Relaxed point defects in SiC (P63mc)

Each is one defect in a periodic cell, named by the atoms that it adds and removes. Nearby atoms may have rearranged, and its site needn't be the most stable one. Unless it was free, the lattice is the bulk crystal's, which may come from another functional.

P in place of one Si atom (C32PSi31, charge -1), loosely relaxed in r2SCAN:
64
Lattice="7.6885 2.6634 -5.0481 -1.5377 7.9901 -5.0481 7.6885 2.6634 5.0481" pbc="T T T"
C 4.614 9.765 -8.184
C 7.689 9.773 -8.172
Si 6.148 8.883 -7.552
Si 3.08 8.886 -7.537
C 4.598 6.214 -5.652
C 7.67 6.24 -5.683
C 6.161 8.871 -5.654
C 3.072 8.893 -5.642
C 9.238 8.854 -5.638
C 10.765 11.521 -5.644
Si 4.642 4.42 -5.047
Si 9.245 7.023 -4.99
Si -0.021 7.101 -5.024
Si 3.07 7.117 -5.02
Si 6.134 7.09 -5.03
Si 7.706 9.745 -5.026
Si 4.617 9.767 -5.031
Si 10.76 9.758 -5.023
Si 12.292 12.464 -5.044
P 8.2 4.738 -4.84
C 1.533 4.44 -3.126
C 4.617 4.447 -3.146
C 10.79 4.441 -3.105
C 7.728 4.461 -3.124
C 3.077 7.102 -3.123
C 6.158 7.102 -3.131
C 9.237 7.124 -3.106
C 12.308 7.111 -3.141
C 4.626 9.768 -3.139
C 7.694 9.768 -3.132
C 10.768 9.775 -3.123
C 13.836 9.774 -3.136
Si 3.089 3.56 -2.51
Si 6.152 3.551 -2.542
Si 9.264 3.553 -2.472
Si 1.543 6.211 -2.483
Si 4.617 6.212 -2.506
Si 7.707 6.244 -2.475
Si 10.775 6.222 -2.489
Si 3.097 8.879 -2.487
Si 6.153 8.885 -2.502
Si 9.233 8.895 -2.493
Si 12.302 8.88 -2.5
C 1.553 0.865 -0.63
C 9.235 3.544 -0.59
C 3.117 3.573 -0.631
C 6.171 3.554 -0.627
C 4.619 6.219 -0.61
C 7.682 6.22 -0.592
C 10.745 6.222 -0.596
C 13.774 6.176 -0.626
C 6.142 8.876 -0.606
C 9.217 8.896 -0.596
Si 4.632 4.446 0.013
Si 7.692 4.435 0.025
Si 10.776 4.441 0.023
Si 6.138 7.112 0.02
Si 9.226 7.113 0.028
Si 3.03 1.828 0.055
C 7.682 4.439 1.917
C 10.763 4.442 1.921
Si 9.215 3.552 2.531
Si 7.677 6.208 2.53
Si 6.144 3.547 2.597

P in place of one Si atom (C32PSi31, charge -3), loosely relaxed in r2SCAN:
64
Lattice="7.6885 2.6634 -5.0481 -1.5377 7.9901 -5.0481 7.6885 2.6634 5.0481" pbc="T T T"
C 4.613 9.767 -8.167
C 7.691 9.767 -8.175
Si 3.062 8.88 -7.521
Si 6.16 8.869 -7.549
C 4.599 6.221 -5.656
C 7.661 6.33 -5.707
C 6.145 8.889 -5.661
C 3.073 8.902 -5.634
C 9.243 8.854 -5.634
C 10.773 11.522 -5.64
Si 9.237 7.015 -4.989
Si 0 7.097 -5.035
Si 3.064 7.125 -5.021
Si 6.14 7.115 -5.042
Si 7.701 9.735 -5.033
Si 4.611 9.78 -5.025
Si 10.762 9.756 -5.024
Si 12.295 12.467 -5.035
P 8.164 4.714 -4.874
C 13.819 9.77 -3.152
C 1.543 4.435 -3.132
C 4.617 4.445 -3.146
C 10.784 4.437 -3.107
C 7.721 4.457 -3.082
C 3.071 7.101 -3.115
C 6.151 7.105 -3.135
C 9.236 7.12 -3.097
C 12.306 7.114 -3.139
C 4.625 9.768 -3.132
C 7.682 9.751 -3.148
C 10.764 9.774 -3.12
Si -0.012 3.582 -2.505
Si 3.084 3.556 -2.514
Si 6.159 3.566 -2.522
Si 9.251 3.551 -2.479
Si 1.525 6.194 -2.472
Si 4.621 6.208 -2.512
Si 7.693 6.229 -2.474
Si 10.786 6.213 -2.491
Si 3.094 8.893 -2.479
Si 6.15 8.883 -2.51
Si 9.224 8.91 -2.482
Si 12.298 8.88 -2.506
C 1.629 0.808 -0.668
C 9.241 3.542 -0.589
C 3.119 3.578 -0.636
C 6.165 3.566 -0.611
C 4.619 6.219 -0.621
C 7.681 6.22 -0.588
C 10.756 6.217 -0.605
C 13.771 6.172 -0.624
C 6.147 8.875 -0.611
C 9.227 8.876 -0.592
Si 7.693 4.44 0.037
Si 10.787 4.445 0.021
Si 4.632 4.454 0.012
Si 6.136 7.106 0.012
Si 9.233 7.099 0.027
Si 12.334 7.082 -0.002
Si 3.01 1.828 0.05
C 7.689 4.441 1.937
C 10.77 4.449 1.912
Si 9.251 3.528 2.537
Si 6.138 3.543 2.603

P in place of one Si atom (C32PSi31, charge -2, atomic moments summing to 0.3 μB), loosely relaxed in r2SCAN:
64
Lattice="7.6885 2.6634 -5.0481 -1.5377 7.9901 -5.0481 7.6885 2.6634 5.0481" pbc="T T T"
C 4.614 9.764 -8.176
C 7.69 9.769 -8.174
Si 6.155 8.874 -7.551
Si 3.07 8.883 -7.53
C 4.598 6.217 -5.654
C 7.667 6.277 -5.692
C 6.154 8.878 -5.658
C 3.072 8.899 -5.638
C 9.24 8.853 -5.636
C 10.769 11.521 -5.641
Si 9.242 7.017 -4.989
Si -0.012 7.102 -5.029
Si 3.067 7.122 -5.021
Si 6.138 7.101 -5.036
Si 7.703 9.74 -5.029
Si 4.615 9.774 -5.027
Si 10.761 9.757 -5.023
Si 12.294 12.467 -5.04
P 8.183 4.726 -4.854
C 1.538 4.436 -3.129
C 4.617 4.445 -3.147
C 10.788 4.438 -3.105
C 7.726 4.459 -3.106
C 3.073 7.101 -3.12
C 6.154 7.103 -3.133
C 9.236 7.124 -3.102
C 12.307 7.112 -3.14
C 4.624 9.768 -3.135
C 7.686 9.76 -3.14
C 10.766 9.775 -3.121
C 13.827 9.77 -3.144
Si -0.011 3.563 -2.51
Si 3.087 3.558 -2.511
Si 6.157 3.558 -2.534
Si 9.258 3.551 -2.476
Si 1.534 6.201 -2.478
Si 4.619 6.209 -2.509
Si 7.7 6.237 -2.475
Si 10.78 6.218 -2.49
Si 3.096 8.885 -2.483
Si 6.15 8.884 -2.507
Si 9.227 8.905 -2.487
Si 12.299 8.88 -2.503
C 1.584 0.843 -0.645
C 9.238 3.543 -0.59
C 3.12 3.576 -0.632
C 6.169 3.56 -0.621
C 4.619 6.22 -0.615
C 7.682 6.221 -0.591
C 10.751 6.22 -0.6
C 13.776 6.177 -0.625
C 6.145 8.876 -0.609
C 9.221 8.888 -0.594
Si 7.693 4.438 0.03
Si 10.782 4.443 0.022
Si 4.634 4.45 0.013
Si 6.137 7.109 0.016
Si 9.229 7.107 0.028
Si 12.333 7.083 -0.001
Si 3.02 1.83 0.054
C 7.686 4.44 1.924
C 10.766 4.446 1.917
Si 9.232 3.542 2.535
Si 6.142 3.545 2.599

As in place of one Si atom (AsC32Si31, charge -1), loosely relaxed in r2SCAN:
64
Lattice="7.6885 2.6634 -5.0481 -1.5377 7.9901 -5.0481 7.6885 2.6634 5.0481" pbc="T T T"
C 4.609 9.766 -8.174
C 7.692 9.763 -8.173
Si 3.071 8.877 -7.545
Si 6.153 8.876 -7.549
C 4.615 6.213 -5.65
C 7.69 6.411 -5.695
C 3.105 8.882 -5.656
C 6.142 8.901 -5.661
C 9.246 8.895 -5.654
C 10.759 11.516 -5.655
As 7.687 4.439 -5.086
Si 0.027 7.075 -5.024
Si 3.07 7.105 -5.029
Si 6.142 7.144 -5.026
Si 9.232 7.141 -5.025
Si 4.619 9.778 -5.03
Si 7.694 9.753 -5.028
Si 10.768 9.763 -5.028
Si 12.271 12.404 -5.024
C 1.544 4.441 -3.14
C 4.604 4.44 -3.128
C 7.687 4.439 -3.052
C 10.768 4.437 -3.127
C 3.07 7.104 -3.13
C 6.145 7.108 -3.128
C 9.223 7.104 -3.127
C 12.286 7.111 -3.139
C 4.614 9.758 -3.14
C 7.687 9.752 -3.137
C 10.761 9.766 -3.126
C 13.823 9.773 -3.139
Si 3.069 3.55 -2.5
Si 6.137 3.55 -2.492
Si 9.235 3.546 -2.488
Si -0.002 3.598 -2.505
Si 1.538 6.206 -2.494
Si 4.609 6.216 -2.506
Si 7.683 6.225 -2.491
Si 10.765 6.213 -2.5
Si 3.082 8.88 -2.496
Si 6.148 8.883 -2.5
Si 9.224 8.881 -2.495
Si 12.298 8.878 -2.499
C 1.703 0.793 -0.648
C 9.231 3.547 -0.592
C 3.071 3.55 -0.602
C 6.144 3.562 -0.596
C 13.67 6.114 -0.648
C 4.612 6.214 -0.615
C 7.674 6.213 -0.595
C 10.738 6.21 -0.612
C 6.148 8.88 -0.603
C 9.236 8.851 -0.605
Si 3.115 1.765 0.023
Si 4.61 4.449 0.019
Si 7.682 4.44 0.04
Si 10.778 4.439 0.018
Si 6.138 7.099 0.019
Si 9.217 7.09 0.018
Si 12.26 7.088 0.021
C 10.774 4.448 1.909
C 7.685 4.441 1.972
Si 6.109 3.529 2.542
Si 9.264 3.53 2.538

S in place of one Si atom (C32SSi31), loosely relaxed in r2SCAN:
64
Lattice="7.6885 2.6634 -5.0481 -1.5377 7.9901 -5.0481 7.6885 2.6634 5.0481" pbc="T T T"
C 4.614 9.758 -8.197
C 7.687 9.777 -8.169
Si 3.078 8.88 -7.558
Si 6.15 8.877 -7.556
C 4.61 6.199 -5.655
C 6.177 8.847 -5.662
C 3.096 8.875 -5.665
C 7.763 6.233 -5.615
C 9.224 8.871 -5.649
C 10.728 11.476 -5.649
Si 12.241 12.411 -5.057
S 7.894 4.555 -4.96
Si -0.027 7.107 -5.008
Si 3.077 7.103 -5.022
Si 6.138 7.081 -5.011
Si 9.277 7.132 -4.998
Si 10.753 9.743 -5.022
Si 4.637 9.751 -5.048
Si 7.694 9.758 -5.02
C 12.29 7.119 -3.169
C 4.623 9.743 -3.17
C 1.523 4.44 -3.118
C 4.607 4.443 -3.149
C 7.758 4.48 -3.143
C 10.793 4.453 -3.115
C 3.072 7.098 -3.131
C 6.155 7.1 -3.125
C 9.236 7.124 -3.116
C 7.69 9.778 -3.115
C 10.766 9.766 -3.123
C 13.844 9.766 -3.119
Si 6.144 3.545 -2.561
Si -0.003 3.533 -2.509
Si 3.079 3.557 -2.508
Si 9.28 3.552 -2.482
Si 1.54 6.213 -2.494
Si 4.609 6.211 -2.508
Si 10.779 6.229 -2.481
Si 7.704 6.262 -2.483
Si 3.095 8.877 -2.486
Si 6.146 8.887 -2.503
Si 9.23 8.896 -2.49
Si 12.302 8.871 -2.503
C 13.499 6.016 -0.736
C 1.6 0.943 -0.569
C 6.172 3.547 -0.645
C 9.218 3.548 -0.598
C 3.095 3.562 -0.611
C 4.61 6.218 -0.615
C 7.658 6.21 -0.597
C 10.68 6.232 -0.595
C 6.137 8.886 -0.606
C 9.204 8.906 -0.595
Si 3.148 1.808 0.047
Si 7.681 4.436 0.031
Si 10.762 4.444 0.016
Si 4.63 4.45 0.002
Si 6.133 7.105 0.022
Si 9.182 7.116 0.031
Si 12.256 7.063 -0.008
C 7.66 4.426 1.943
C 10.759 4.444 1.922
Si 9.212 3.568 2.534
Si 6.08 3.507 2.559

S in place of one Si atom (C32SSi31, charge -2), loosely relaxed in r2SCAN:
64
Lattice="7.6885 2.6634 -5.0481 -1.5377 7.9901 -5.0481 7.6885 2.6634 5.0481" pbc="T T T"
C 4.625 9.773 -8.194
C 7.699 9.768 -8.186
Si 3.081 8.885 -7.552
Si 6.163 8.886 -7.558
C 4.62 6.214 -5.665
C 3.135 8.882 -5.663
C 6.165 8.895 -5.67
C 9.241 8.87 -5.658
C 10.746 11.466 -5.655
C 7.719 6.372 -5.638
Si 0.026 7.128 -5.051
Si 12.273 12.396 -5.058
Si 3.079 7.101 -5.043
Si 6.144 7.121 -5.008
Si 9.266 7.116 -5.01
Si 10.758 9.739 -5.028
Si 4.643 9.758 -5.044
Si 7.701 9.759 -5.034
S 7.279 4.774 -4.817
C 12.294 7.121 -3.165
C 4.632 9.739 -3.176
C 1.537 4.435 -3.121
C 4.61 4.438 -3.135
C 10.795 4.445 -3.136
C 3.078 7.097 -3.141
C 6.152 7.121 -3.115
C 9.238 7.109 -3.119
C 7.697 9.754 -3.148
C 10.769 9.767 -3.129
C 13.846 9.768 -3.123
C 7.697 4.505 -3.036
Si 0.011 3.538 -2.484
Si 3.077 3.543 -2.505
Si 6.143 3.558 -2.493
Si 9.254 3.561 -2.53
Si 1.543 6.211 -2.504
Si 4.618 6.215 -2.512
Si 10.785 6.213 -2.485
Si 3.096 8.882 -2.496
Si 6.157 8.896 -2.502
Si 9.232 8.885 -2.487
Si 12.308 8.876 -2.504
Si 7.692 6.264 -2.449
C 13.471 5.96 -0.784
C 1.776 0.767 -0.682
C 3.093 3.545 -0.609
C 6.161 3.554 -0.601
C 9.228 3.55 -0.613
C 4.62 6.21 -0.615
C 7.674 6.219 -0.568
C 10.712 6.212 -0.599
C 9.241 8.836 -0.596
C 6.158 8.875 -0.607
Si 3.094 1.744 -0.002
Si 4.618 4.442 0.01
Si 7.697 4.436 0.047
Si 10.778 4.436 0.008
Si 6.147 7.106 0.028
Si 9.219 7.089 0.035
Si 12.303 7.079 0.005
C 10.778 4.446 1.896
C 7.689 4.423 1.954
Si 6.104 3.504 2.535
Si 9.264 3.532 2.593

S in place of one Si atom (C32SSi31, charge -1, atomic moments summing to 0.5 μB), loosely relaxed in r2SCAN:
64
Lattice="7.6885 2.6634 -5.0481 -1.5377 7.9901 -5.0481 7.6885 2.6634 5.0481" pbc="T T T"
C 4.62 9.765 -8.18
C 7.697 9.753 -8.19
Si 6.162 8.878 -7.551
Si 3.076 8.877 -7.545
C 4.608 6.217 -5.665
C 7.698 6.36 -5.687
C 3.123 8.884 -5.654
C 6.156 8.894 -5.66
C 9.243 8.877 -5.661
C 10.771 11.525 -5.661
Si 0.029 7.12 -5.052
Si 4.591 4.444 -5.016
Si 3.07 7.104 -5.042
Si 6.134 7.118 -5.016
Si 9.256 7.105 -5.024
Si 4.632 9.765 -5.03
Si 7.698 9.759 -5.037
Si 10.768 9.762 -5.032
Si 12.312 12.401 -5.026
S 7.205 4.722 -4.84
C 7.693 9.754 -3.152
C 1.544 4.432 -3.136
C 4.598 4.435 -3.123
C 10.78 4.437 -3.142
C 7.663 4.457 -3.062
C 3.077 7.1 -3.139
C 6.147 7.117 -3.123
C 9.23 7.097 -3.13
C 12.303 7.102 -3.133
C 4.621 9.761 -3.139
C 10.765 9.764 -3.135
C 13.841 9.764 -3.132
Si 0.012 3.549 -2.514
Si 3.07 3.535 -2.5
Si 6.12 3.541 -2.474
Si 9.245 3.54 -2.542
Si 1.542 6.207 -2.509
Si 4.614 6.214 -2.505
Si 7.682 6.247 -2.472
Si 10.768 6.204 -2.502
Si 3.084 8.875 -2.509
Si 6.16 8.891 -2.5
Si 9.226 8.879 -2.497
Si 12.302 8.877 -2.505
C 1.73 0.777 -0.672
C 3.088 3.542 -0.606
C 9.231 3.548 -0.624
C 6.154 3.554 -0.591
C 13.708 6.128 -0.647
C 4.621 6.21 -0.608
C 7.689 6.21 -0.59
C 10.751 6.2 -0.611
C 9.243 8.833 -0.606
C 6.164 8.871 -0.606
Si 3.075 1.741 -0.004
Si 4.614 4.437 0.023
Si 7.7 4.431 0.033
Si 10.773 4.433 0.012
Si 6.153 7.102 0.024
Si 9.236 7.086 0.021
C 7.703 4.429 1.937
C 10.775 4.439 1.898
Si 6.155 3.539 2.531
Si 9.264 3.528 2.592

S in place of one Si atom (C32SSi31, charge +1, atomic moments summing to 0.5 μB), loosely relaxed in r2SCAN:
64
Lattice="7.6885 2.6634 -5.0481 -1.5377 7.9901 -5.0481 7.6885 2.6634 5.0481" pbc="T T T"
C 4.613 9.757 -8.186
C 7.685 9.771 -8.172
Si 3.071 8.877 -7.554
Si 6.152 8.873 -7.549
C 4.61 6.206 -5.656
C 3.079 8.874 -5.66
C 6.169 8.85 -5.656
C 9.223 8.873 -5.651
C 10.741 11.513 -5.654
C 7.742 6.199 -5.618
S 7.833 4.523 -4.975
Si -0.025 7.095 -5.007
Si 3.073 7.104 -5.02
Si 6.13 7.087 -5.008
Si 9.275 7.127 -5.001
Si 4.625 9.753 -5.041
Si 7.69 9.761 -5.023
Si 10.759 9.755 -5.022
Si 12.27 12.393 -5.032
C 7.734 4.467 -3.165
C 12.293 7.108 -3.151
C 4.613 9.751 -3.153
C 1.528 4.438 -3.12
C 4.609 4.442 -3.14
C 10.779 4.448 -3.122
C 3.072 7.097 -3.129
C 6.151 7.102 -3.125
C 9.233 7.121 -3.12
C 7.686 9.778 -3.118
C 10.764 9.768 -3.126
C 13.844 9.763 -3.12
Si 6.134 3.538 -2.539
Si 9.272 3.542 -2.492
Si 3.075 3.553 -2.505
Si 1.538 6.212 -2.497
Si 4.61 6.214 -2.501
Si 10.768 6.224 -2.494
Si 7.699 6.261 -2.493
Si 3.084 8.87 -2.498
Si 6.146 8.885 -2.503
Si 9.227 8.896 -2.494
Si 12.3 8.874 -2.505
C 13.64 6.095 -0.681
C 1.55 0.943 -0.572
C 6.169 3.548 -0.636
C 9.217 3.55 -0.607
C 3.091 3.56 -0.609
C 4.612 6.217 -0.61
C 7.678 6.21 -0.608
C 10.725 6.221 -0.603
C 6.142 8.88 -0.606
C 9.209 8.902 -0.599
Si 3.127 1.808 0.044
Si 4.627 4.448 0.008
Si 7.684 4.437 0.019
Si 10.757 4.44 0.02
Si 6.142 7.1 0.022
Si 9.205 7.112 0.027
Si 12.259 7.095 0.016
C 7.667 4.431 1.928
C 10.755 4.44 1.923
Si 6.114 3.527 2.526
Si 9.21 3.565 2.525
Si 7.687 6.199 2.528

V in place of one Si atom (C32Si31V, charge -1, atomic moments summing to 1.8 μB), relaxed in r2SCAN:
64
Lattice="7.6885 2.6634 -5.0481 -1.5377 7.9901 -5.0481 7.6885 2.6634 5.0481" pbc="T T T"
C 4.608 9.771 -8.18
C 7.691 9.764 -8.176
Si 6.146 8.885 -7.554
Si 3.079 8.883 -7.548
C 4.614 6.214 -5.652
C 7.685 6.36 -5.699
C 3.103 8.878 -5.654
C 6.143 8.902 -5.66
C 9.241 8.893 -5.654
C 10.757 11.519 -5.653
V 7.687 4.44 -5.084
Si 4.592 4.427 -5.03
Si 0.02 7.092 -5.03
Si 3.078 7.1 -5.029
Si 6.151 7.127 -5.03
Si 9.221 7.116 -5.028
Si 4.618 9.773 -5.025
Si 7.691 9.761 -5.028
Si 10.764 9.764 -5.022
Si 12.287 12.425 -5.03
C 1.542 4.443 -3.135
C 4.606 4.44 -3.129
C 10.767 4.436 -3.13
C 3.074 7.104 -3.132
C 6.146 7.106 -3.128
C 9.223 7.101 -3.13
C 12.287 7.111 -3.14
C 4.612 9.759 -3.138
C 7.688 9.754 -3.138
C 10.759 9.766 -3.124
C 13.823 9.773 -3.139
C 7.687 4.44 -3.024
Si -0.005 3.577 -2.497
Si 3.073 3.551 -2.502
Si 6.159 3.562 -2.496
Si 9.215 3.557 -2.496
Si 1.539 6.216 -2.501
Si 4.612 6.214 -2.506
Si 7.684 6.202 -2.496
Si 10.758 6.211 -2.503
Si 3.076 8.877 -2.5
Si 6.149 8.879 -2.503
Si 9.223 8.869 -2.499
Si 12.299 8.878 -2.498
C 1.669 0.81 -0.651
C 13.712 6.144 -0.651
C 3.072 3.55 -0.605
C 9.229 3.547 -0.584
C 6.143 3.557 -0.584
C 4.611 6.216 -0.609
C 7.679 6.218 -0.584
C 10.739 6.209 -0.609
C 6.151 8.88 -0.607
C 9.239 8.852 -0.605
Si 3.093 1.763 0.017
Si 4.605 4.442 0.02
Si 7.686 4.44 0.036
Si 10.767 4.437 0.018
Si 6.144 7.108 0.021
Si 9.221 7.093 0.025
C 10.773 4.445 1.908
C 7.685 4.439 1.952
Si 6.124 3.54 2.551
Si 9.249 3.538 2.552

V in place of one Si atom (C32Si31V, charge -3, atomic moments summing to 2.6 μB), relaxed in r2SCAN:
64
Lattice="7.6885 2.6634 -5.0481 -1.5377 7.9901 -5.0481 7.6885 2.6634 5.0481" pbc="T T T"
C 4.608 9.77 -8.176
C 7.692 9.762 -8.172
Si 3.08 8.886 -7.536
Si 6.145 8.89 -7.545
C 4.597 6.223 -5.658
C 7.678 6.417 -5.73
C 6.137 8.908 -5.653
C 3.1 8.889 -5.644
C 9.251 8.883 -5.645
C 10.771 11.515 -5.645
V 7.702 4.432 -5.083
Si 4.621 4.436 -5.04
Si -0.013 7.119 -5.029
Si 3.067 7.106 -5.036
Si 6.157 7.096 -5.041
Si 9.209 7.076 -5.031
Si 4.616 9.775 -5.023
Si 7.695 9.752 -5.033
Si 10.765 9.764 -5.024
Si 12.314 12.456 -5.03
C 1.546 4.442 -3.139
C 4.609 4.441 -3.135
C 10.769 4.436 -3.124
C 3.071 7.103 -3.135
C 6.148 7.106 -3.136
C 9.219 7.103 -3.129
C 12.283 7.115 -3.145
C 7.686 9.747 -3.143
C 4.614 9.757 -3.138
C 10.756 9.769 -3.125
C 13.818 9.775 -3.146
C 7.69 4.438 -2.983
Si -0.007 3.585 -2.489
Si 3.078 3.553 -2.502
Si 6.172 3.567 -2.496
Si 9.206 3.562 -2.492
Si 1.538 6.213 -2.49
Si 4.616 6.213 -2.513
Si 7.685 6.187 -2.496
Si 10.751 6.212 -2.497
Si 3.077 8.876 -2.49
Si 6.149 8.874 -2.501
Si 9.221 8.868 -2.488
Si 12.295 8.881 -2.498
C 1.724 0.779 -0.682
C 13.659 6.121 -0.681
C 9.243 3.542 -0.574
C 3.085 3.557 -0.613
C 6.139 3.557 -0.576
C 4.61 6.215 -0.614
C 7.677 6.22 -0.576
C 10.732 6.21 -0.605
C 9.228 8.849 -0.596
C 6.15 8.865 -0.612
Si 3.053 1.777 0.019
Si 4.603 4.442 0.016
Si 7.692 4.436 0.036
Si 10.779 4.439 0.016
Si 6.142 7.108 0.015
Si 9.22 7.094 0.024
C 10.778 4.449 1.906
C 7.688 4.439 1.952
Si 6.118 3.539 2.559
Si 9.258 3.532 2.557

V in place of one Si atom (C32Si31V, charge -2, atomic moments summing to 2.3 μB), relaxed in r2SCAN:
64
Lattice="7.6885 2.6634 -5.0481 -1.5377 7.9901 -5.0481 7.6885 2.6634 5.0481" pbc="T T T"
C 4.609 9.772 -8.18
C 7.693 9.764 -8.173
Si 3.08 8.886 -7.544
Si 6.147 8.889 -7.545
C 4.609 6.217 -5.659
C 7.687 6.394 -5.717
C 3.109 8.882 -5.652
C 6.139 8.905 -5.653
C 9.244 8.898 -5.652
C 10.756 11.516 -5.653
V 7.689 4.434 -5.099
Si 4.625 4.434 -5.029
Si 0.02 7.097 -5.029
Si 3.077 7.102 -5.037
Si 6.162 7.095 -5.031
Si 9.216 7.112 -5.034
Si 4.621 9.776 -5.025
Si 7.688 9.759 -5.028
Si 10.762 9.766 -5.025
Si 12.285 12.428 -5.034
C 1.543 4.444 -3.137
C 4.606 4.439 -3.128
C 10.767 4.436 -3.125
C 3.073 7.103 -3.137
C 6.146 7.107 -3.129
C 9.218 7.101 -3.133
C 12.282 7.114 -3.142
C 4.611 9.758 -3.137
C 7.686 9.751 -3.138
C 10.757 9.769 -3.126
C 13.82 9.776 -3.142
C 7.69 4.436 -3.005
Si -0.006 3.585 -2.492
Si 3.074 3.553 -2.499
Si 6.167 3.57 -2.498
Si 9.21 3.56 -2.489
Si 1.539 6.215 -2.498
Si 4.616 6.212 -2.51
Si 7.68 6.189 -2.5
Si 10.752 6.212 -2.497
Si 3.075 8.876 -2.499
Si 6.149 8.878 -2.5
Si 9.221 8.869 -2.498
Si 12.297 8.88 -2.499
C 1.709 0.789 -0.662
C 13.678 6.124 -0.667
C 3.074 3.549 -0.604
C 9.233 3.546 -0.576
C 6.137 3.558 -0.58
C 4.608 6.217 -0.612
C 7.676 6.221 -0.581
C 10.735 6.211 -0.604
C 9.238 8.846 -0.604
C 6.152 8.878 -0.604
Si 3.084 1.762 0.02
Si 4.602 4.443 0.02
Si 7.683 4.441 0.036
Si 10.768 4.442 0.02
Si 6.142 7.109 0.02
Si 9.22 7.089 0.024
C 10.775 4.448 1.91
C 7.684 4.44 1.954
Si 6.118 3.539 2.556
Si 9.252 3.536 2.559

V in place of one Si atom (C32Si31V, atomic moments summing to 0.9 μB), loosely relaxed in r2SCAN:
64
Lattice="7.6885 2.6634 -5.0481 -1.5377 7.9901 -5.0481 7.6885 2.6634 5.0481" pbc="T T T"
C 4.61 9.766 -8.172
C 7.688 9.764 -8.178
Si 3.076 8.879 -7.548
Si 6.149 8.88 -7.549
C 4.615 6.214 -5.651
C 7.708 6.317 -5.677
C 3.091 8.879 -5.653
C 6.148 8.885 -5.656
C 9.237 8.892 -5.656
C 10.755 11.524 -5.656
V 7.671 4.445 -5.085
Si 4.59 4.439 -5.022
Si 0.009 7.094 -5.025
Si 3.075 7.103 -5.027
Si 6.144 7.117 -5.024
Si 9.248 7.125 -5.016
Si 4.616 9.767 -5.023
Si 7.692 9.764 -5.03
Si 10.766 9.763 -5.02
Si 12.292 12.397 -5.016
C 1.54 4.443 -3.131
C 4.602 4.442 -3.127
C 7.673 4.444 -3.083
C 10.762 4.439 -3.127
C 3.074 7.103 -3.132
C 6.142 7.109 -3.129
C 9.222 7.102 -3.123
C 12.293 7.108 -3.13
C 4.611 9.762 -3.13
C 7.687 9.755 -3.14
C 10.761 9.766 -3.124
C 13.829 9.769 -3.133
Si 3.071 3.55 -2.5
Si -0.003 3.568 -2.51
Si 6.138 3.555 -2.498
Si 9.219 3.552 -2.509
Si 1.54 6.217 -2.502
Si 4.609 6.217 -2.5
Si 7.676 6.22 -2.5
Si 10.76 6.215 -2.5
Si 3.073 8.875 -2.502
Si 6.15 8.881 -2.501
Si 9.224 8.876 -2.5
Si 12.299 8.879 -2.498
C 1.617 0.847 -0.652
C 3.08 3.549 -0.603
C 6.152 3.554 -0.592
C 9.224 3.551 -0.599
C 13.753 6.147 -0.621
C 4.613 6.214 -0.605
C 7.686 6.212 -0.594
C 10.752 6.212 -0.606
C 6.155 8.875 -0.605
C 9.231 8.866 -0.605
Si 3.092 1.772 0.025
Si 4.613 4.442 0.025
Si 7.688 4.439 0.026
Si 10.765 4.436 0.019
Si 6.147 7.101 0.023
Si 9.223 7.1 0.025
C 7.686 4.439 1.94
C 10.772 4.445 1.91
Si 6.136 3.545 2.542
Si 9.245 3.539 2.526

Ta in place of one Si atom (C32Si31Ta, charge -1, atomic moments summing to 1.2 μB), loosely relaxed in r2SCAN:
64
Lattice="7.6885 2.6634 -5.0481 -1.5377 7.9901 -5.0481 7.6885 2.6634 5.0481" pbc="T T T"
C 4.609 9.77 -8.178
C 7.696 9.761 -8.172
Si 3.083 8.882 -7.546
Si 6.147 8.892 -7.549
C 7.682 6.446 -5.721
C 3.125 8.876 -5.654
C 6.143 8.921 -5.66
C 9.248 8.905 -5.655
C 10.751 11.508 -5.655
C 4.621 6.209 -5.649
Ta 7.69 4.439 -5.171
Si 0.041 7.065 -5.024
Si 3.083 7.097 -5.029
Si 9.233 7.142 -5.024
Si 6.137 7.157 -5.023
Si 4.625 9.779 -5.023
Si 7.694 9.764 -5.027
Si 10.764 9.765 -5.019
Si 12.27 12.402 -5.023
C 1.548 4.447 -3.14
C 4.602 4.439 -3.124
C 10.769 4.433 -3.124
C 3.077 7.101 -3.135
C 6.145 7.111 -3.124
C 9.218 7.102 -3.13
C 12.276 7.115 -3.141
C 7.69 9.747 -3.141
C 4.611 9.753 -3.139
C 10.76 9.767 -3.122
C 13.815 9.78 -3.141
C 7.686 4.439 -3.021
Si 3.069 3.548 -2.497
Si -0.006 3.602 -2.507
Si 6.158 3.561 -2.492
Si 9.214 3.556 -2.491
Si 1.546 6.217 -2.499
Si 4.613 6.214 -2.504
Si 7.682 6.202 -2.494
Si 10.749 6.21 -2.502
Si 3.077 8.869 -2.5
Si 6.15 8.885 -2.497
Si 9.226 8.867 -2.497
Si 12.3 8.878 -2.496
C 1.747 0.766 -0.671
C 13.636 6.104 -0.672
C 3.068 3.544 -0.6
C 6.141 3.564 -0.575
C 9.224 3.552 -0.574
C 4.607 6.217 -0.609
C 7.671 6.216 -0.576
C 10.722 6.199 -0.612
C 9.252 8.835 -0.606
C 6.152 8.886 -0.601
Si 3.128 1.757 0.025
Si 4.6 4.447 0.022
Si 7.682 4.442 0.048
Si 10.768 4.434 0.021
Si 6.136 7.108 0.022
Si 9.219 7.084 0.025
Si 12.246 7.086 0.026
C 10.78 4.446 1.907
C 7.683 4.441 1.983
Si 6.104 3.531 2.542
Si 9.266 3.528 2.543
